Relaxed structures from a DFT study of Si on Rh's site in Rh (Fm-3m)

They can include metastable forms and reference structures, such as a clean host or a free molecule. Learned potentials proposed many of the starting structures, and made any amorphous part.

A periodic cell (Rh215Si), relaxed in r2SCAN:
216
Lattice="0 11.4064 11.4064 11.4064 0 11.4064 11.4064 11.4064 0" pbc="T T T"
Si 0 0 0
Rh 1.881 1.881 0
Rh 3.808 3.808 0
Rh 5.703 5.703 0
Rh 7.598 7.598 0
Rh 9.526 9.526 0
Rh 1.881 0 1.881
Rh 0 1.881 1.881
Rh 3.798 1.901 1.901
Rh 1.901 3.798 1.901
Rh 5.704 3.802 1.902
Rh 3.802 5.704 1.902
Rh 7.604 5.702 1.902
Rh 5.702 7.604 1.902
Rh 9.505 7.608 1.901
Rh 7.608 9.505 1.901
Rh 11.406 9.526 1.881
Rh 9.526 11.406 1.881
Rh 3.808 0 3.808
Rh 1.901 1.901 3.798
Rh 5.704 1.902 3.802
Rh 0 3.808 3.808
Rh 3.799 3.799 3.799
Rh 7.604 3.803 3.803
Rh 1.902 5.704 3.802
Rh 5.703 5.703 3.803
Rh 9.504 5.702 3.802
Rh 3.803 7.604 3.803
Rh 7.607 7.607 3.799
Rh 11.406 7.598 3.808
Rh 5.702 9.504 3.802
Rh 9.505 9.505 3.798
Rh 7.598 11.406 3.808
Rh 11.406 11.406 3.802
Rh 5.703 0 5.703
Rh 3.802 1.902 5.704
Rh 7.604 1.902 5.702
Rh 1.902 3.802 5.704
Rh 5.703 3.803 5.703
Rh 9.504 3.802 5.702
Rh 0 5.703 5.703
Rh 3.803 5.703 5.703
Rh 7.604 5.703 5.703
Rh 11.406 5.703 5.703
Rh 1.902 7.604 5.702
Rh 5.703 7.604 5.703
Rh 9.504 7.604 5.704
Rh 13.309 7.604 5.704
Rh 3.802 9.504 5.702
Rh 7.604 9.504 5.704
Rh 11.406 9.505 5.699
Rh 15.209 9.504 5.704
Rh 5.703 11.406 5.703
Rh 9.505 11.406 5.699
Rh 13.308 11.406 5.699
Rh 7.604 13.309 5.704
Rh 11.406 13.308 5.699
Rh 9.504 15.209 5.704
Rh 7.598 0 7.598
Rh 5.702 1.902 7.604
Rh 9.505 1.901 7.608
Rh 3.803 3.803 7.604
Rh 7.607 3.799 7.607
Rh 11.406 3.808 7.598
Rh 1.902 5.702 7.604
Rh 5.703 5.703 7.604
Rh 9.504 5.704 7.604
Rh 13.309 5.704 7.604
Rh 0 7.598 7.598
Rh 3.799 7.607 7.607
Rh 7.604 7.604 7.604
Rh 11.406 7.606 7.606
Rh 15.209 7.604 7.604
Rh 1.901 9.505 7.608
Rh 5.704 9.504 7.604
Rh 9.506 9.506 7.604
Rh 13.307 9.506 7.604
Rh 17.109 9.504 7.604
Rh 3.808 11.406 7.598
Rh 7.606 11.406 7.606
Rh 11.406 11.406 7.604
Rh 15.207 11.406 7.606
Rh 5.704 13.309 7.604
Rh 9.506 13.307 7.604
Rh 13.307 13.307 7.604
Rh 7.604 15.209 7.604
Rh 11.406 15.207 7.606
Rh 9.504 17.109 7.604
Rh 9.526 0 9.526
Rh 7.608 1.901 9.505
Rh 11.406 1.881 9.526
Rh 5.702 3.802 9.504
Rh 9.505 3.798 9.505
Rh 3.802 5.702 9.504
Rh 7.604 5.704 9.504
Rh 11.406 5.699 9.505
Rh 15.209 5.704 9.504
Rh 1.901 7.608 9.505
Rh 5.704 7.604 9.504
Rh 9.506 7.604 9.506
Rh 13.307 7.604 9.506
Rh 17.109 7.604 9.504
Rh 0 9.526 9.526
Rh 3.798 9.505 9.505
Rh 7.604 9.506 9.506
Rh 11.406 9.505 9.505
Rh 15.209 9.506 9.506
Rh 1.881 11.406 9.526
Rh 5.699 11.406 9.505
Rh 9.505 11.406 9.505
Rh 13.308 11.406 9.505
Rh 17.114 11.406 9.505
Rh 7.604 13.307 9.506
Rh 11.406 13.308 9.505
Rh 15.209 13.307 9.506
Rh 5.704 15.209 9.504
Rh 9.506 15.209 9.506
Rh 13.307 15.209 9.506
Rh 7.604 17.109 9.504
Rh 11.406 17.114 9.505
Rh 9.526 1.881 11.406
Rh 7.598 3.808 11.406
Rh 11.406 3.802 11.406
Rh 5.703 5.703 11.406
Rh 9.505 5.699 11.406
Rh 13.308 5.699 11.406
Rh 3.808 7.598 11.406
Rh 7.606 7.606 11.406
Rh 11.406 7.604 11.406
Rh 15.207 7.606 11.406
Rh 1.881 9.526 11.406
Rh 5.699 9.505 11.406
Rh 9.505 9.505 11.406
Rh 13.308 9.505 11.406
Rh 17.114 9.505 11.406
Rh 3.802 11.406 11.406
Rh 7.604 11.406 11.406
Rh 11.406 11.406 11.406
Rh 15.209 11.406 11.406
Rh 19.011 11.406 11.406
Rh 5.699 13.308 11.406
Rh 9.505 13.308 11.406
Rh 13.308 13.308 11.406
Rh 17.114 13.308 11.406
Rh 7.606 15.207 11.406
Rh 11.406 15.209 11.406
Rh 15.207 15.207 11.406
Rh 9.505 17.114 11.406
Rh 13.308 17.114 11.406
Rh 11.406 19.011 11.406
Rh 7.604 5.704 13.309
Rh 11.406 5.699 13.308
Rh 5.704 7.604 13.309
Rh 9.506 7.604 13.307
Rh 13.307 7.604 13.307
Rh 7.604 9.506 13.307
Rh 11.406 9.505 13.308
Rh 15.209 9.506 13.307
Rh 5.699 11.406 13.308
Rh 9.505 11.406 13.308
Rh 13.308 11.406 13.308
Rh 17.114 11.406 13.308
Rh 7.604 13.307 13.307
Rh 11.406 13.308 13.308
Rh 15.209 13.307 13.307
Rh 19.015 13.308 13.308
Rh 9.506 15.209 13.307
Rh 13.307 15.209 13.307
Rh 17.109 15.209 13.309
Rh 20.912 15.204 13.308
Rh 11.406 17.114 13.308
Rh 15.209 17.109 13.309
Rh 13.308 19.015 13.308
Rh 15.204 20.912 13.308
Rh 9.504 5.704 15.209
Rh 7.604 7.604 15.209
Rh 11.406 7.606 15.207
Rh 5.704 9.504 15.209
Rh 9.506 9.506 15.209
Rh 13.307 9.506 15.209
Rh 7.606 11.406 15.207
Rh 11.406 11.406 15.209
Rh 15.207 11.406 15.207
Rh 9.506 13.307 15.209
Rh 13.307 13.307 15.209
Rh 17.109 13.309 15.209
Rh 20.912 13.308 15.204
Rh 11.406 15.207 15.207
Rh 15.209 15.209 15.209
Rh 19.013 15.206 15.206
Rh 13.309 17.109 15.209
Rh 17.11 17.11 15.209
Rh 15.206 19.013 15.206
Rh 13.308 20.912 15.204
Rh 9.504 7.604 17.109
Rh 7.604 9.504 17.109
Rh 11.406 9.505 17.114
Rh 9.505 11.406 17.114
Rh 13.308 11.406 17.114
Rh 11.406 13.308 17.114
Rh 15.209 13.309 17.109
Rh 13.309 15.209 17.109
Rh 17.11 15.209 17.11
Rh 15.209 17.11 17.11
Rh 19.01 17.11 17.11
Rh 17.11 19.01 17.11
Rh 11.406 11.406 19.011
Rh 13.308 13.308 19.015
Rh 15.206 15.206 19.013
Rh 17.11 17.11 19.01
Rh 19.013 19.013 19.013
Rh 20.912 20.912 19.015
Rh 15.204 13.308 20.912
Rh 13.308 15.204 20.912
Rh 20.912 19.015 20.912
Rh 19.015 20.912 20.912
